Relaxed point defects in Li4CaAl2 (I4/mmm)

Each is one defect in a periodic cell, named by the atoms that it adds and removes. Nearby atoms may have rearranged, and its site needn't be the most stable one. Unless it was free, the lattice is the bulk crystal's, which may come from another functional.

One Al vacancy (Al15Ca8Li32), relaxed in r2SCAN:
55
Lattice="0 0 11.177 6.8968 -6.8968 -5.5885 6.8968 6.8968 5.5885" pbc="T T T"
Li 8.109 -5.552 -2.732
Al 6.893 -3.428 -1.317
Li 8.969 -4.776 0.016
Li 2.182 -2.15 -0.039
Li 4.798 -2.109 -0.01
Li 8.93 -2.091 0.012
Li 11.657 -1.998 0.003
Al 6.853 -3.466 1.402
Al 3.398 0.048 1.394
Al 10.211 -0.024 1.381
Ca 10.444 -3.275 2.799
Li 1.439 -1.399 2.79
Li 8.15 -1.357 2.817
Li 5.46 -1.347 2.802
Li 12.46 -0.898 2.785
Li 5.519 1.37 2.789
Li 8.208 1.448 2.79
Ca 10.779 2.932 2.822
Ca 3.445 3.438 2.831
Al 6.847 -3.487 4.145
Al 3.418 0.044 4.201
Al 10.207 -0.019 4.208
Al 6.837 3.484 4.207
Li 8.999 -4.792 5.514
Li 4.813 -2.067 5.544
Li 2.189 -2.148 5.636
Li 8.894 -2.063 5.552
Li 11.633 -2.012 5.599
Ca 0.102 -0.073 5.638
Ca 6.841 0.12 5.568
Li 11.742 1.96 5.626
Li 8.978 2.123 5.577
Li 4.764 2.167 5.602
Li 6.884 -3.489 6.987
Al 3.476 0.044 6.965
Al 10.261 0 6.994
Al 6.861 3.542 6.989
Li 1.618 -1.584 8.379
Li 5.405 -1.344 8.443
Li 8.185 -1.347 8.425
Li 12.447 -1.345 8.375
Li 12.434 1.302 8.375
Li 1.421 1.374 8.377
Li 5.505 1.393 8.39
Li 8.197 1.409 8.387
Ca 10.369 3.388 8.384
Al 10.268 -0.012 9.763
Al 3.455 0.05 9.8
Al 6.857 3.553 9.779
Ca 0.123 -0.11 11.08
Li 11.7 1.935 11.061
Ca 6.852 0.025 11.186
Li 4.787 2.142 11.18
Li 8.958 2.114 11.197
Al 6.837 3.485 12.558

One Li vacancy (Al16Ca8Li31), relaxed in r2SCAN:
55
Lattice="0 0 11.177 6.8968 -6.8968 -5.5885 6.8968 6.8968 5.5885" pbc="T T T"
Al 6.875 -3.462 -1.383
Li 4.764 -2.144 0
Li 8.999 -2.07 0
Al 6.875 -3.462 1.383
Al 3.478 -0.061 1.418
Al 10.28 -0.007 1.415
Li 5.508 -1.388 2.794
Li 8.222 -1.397 2.788
Li 5.5 1.325 2.801
Li 8.231 1.334 2.794
Li 12.438 1.35 2.769
Ca 10.318 3.422 2.794
Li 1.432 1.432 2.861
Al 6.836 -3.418 4.171
Al 10.317 -0.061 4.192
Al 3.435 -0.021 4.205
Al 6.89 3.383 4.174
Li 9.003 -2.367 5.589
Li 4.753 -2.133 5.589
Ca 6.936 -0.102 5.589
Ca 0.041 0.041 5.589
Li 11.683 2.026 5.589
Li 2.109 2.109 5.589
Li 4.827 2.102 5.589
Li 8.966 2.065 5.589
Li 8.87 4.813 5.589
Li 5.092 5.092 5.589
Al 6.836 -3.418 7.006
Al 10.317 -0.061 6.985
Al 3.435 -0.021 6.972
Al 6.89 3.383 7.003
Li 1.432 1.432 8.316
Ca 3.517 3.517 8.337
Li 5.595 5.595 8.34
Li 5.508 -1.388 8.383
Li 8.222 -1.397 8.389
Li 5.5 1.325 8.376
Li 8.231 1.334 8.383
Li 12.438 1.35 8.408
Ca 10.318 3.422 8.383
Li 8.246 5.541 8.357
Al 3.478 -0.061 9.759
Al 10.28 -0.007 9.762
Al 6.835 3.42 9.781
Ca 6.795 0.039 11.177
Ca 0.587 0.587 11.177
Li 11.709 1.973 11.177
Li 4.53 2.106 11.177
Li 8.962 2.07 11.177
Li 8.923 4.786 11.177
Li 4.876 4.876 11.177
Al 6.835 3.42 12.573
Ca 3.517 3.517 14.017
Li 8.246 5.541 13.997
Li 5.595 5.595 14.014

One Ca vacancy (Al16Ca7Li32), relaxed in r2SCAN:
55
Lattice="0 0 11.177 6.8968 -6.8968 -5.5885 6.8968 6.8968 5.5885" pbc="T T T"
Li 5.547 -5.547 -2.832
Ca 3.448 -3.448 -2.794
Al 6.897 -3.444 -1.391
Li 4.847 -4.847 0
Li 4.695 -2.109 0
Li 9.098 -2.109 0
Li 1.618 -1.618 0
Ca 6.897 0 0
Al 6.897 -3.444 1.391
Al 3.529 0 1.421
Al 10.265 0 1.421
Li 5.547 -5.547 2.832
Ca 3.448 -3.448 2.794
Li 5.538 -1.359 2.794
Li 8.256 -1.359 2.794
Li 1.349 -1.349 2.757
Li 1.349 1.349 2.757
Li 5.538 1.359 2.794
Li 8.256 1.359 2.794
Ca 3.448 3.448 2.794
Al 6.897 -3.368 4.167
Al 3.452 0 4.198
Al 10.341 0 4.198
Al 6.897 3.368 4.167
Li 5.279 -5.279 5.589
Li 4.787 -2.201 5.589
Li 9.006 -2.201 5.589
Li 2.05 -2.05 5.589
Ca 0 0 5.589
Ca 6.897 0 5.589
Li 2.05 2.05 5.589
Li 4.787 2.201 5.589
Li 9.006 2.201 5.589
Li 5.279 5.279 5.589
Al 6.897 -3.368 7.01
Al 3.452 0 6.979
Al 10.341 0 6.979
Al 6.897 3.368 7.01
Li 5.547 5.547 8.345
Li 5.538 -1.359 8.383
Li 8.256 -1.359 8.383
Li 1.349 -1.349 8.42
Li 1.349 1.349 8.42
Li 5.538 1.359 8.383
Li 8.256 1.359 8.383
Ca 3.448 3.448 8.383
Al 3.529 0 9.756
Al 10.265 0 9.756
Al 6.897 3.444 9.786
Li 1.618 1.618 11.177
Li 4.695 2.109 11.177
Li 9.098 2.109 11.177
Li 4.847 4.847 11.177
Al 6.897 3.444 12.568
Li 5.547 5.547 14.009
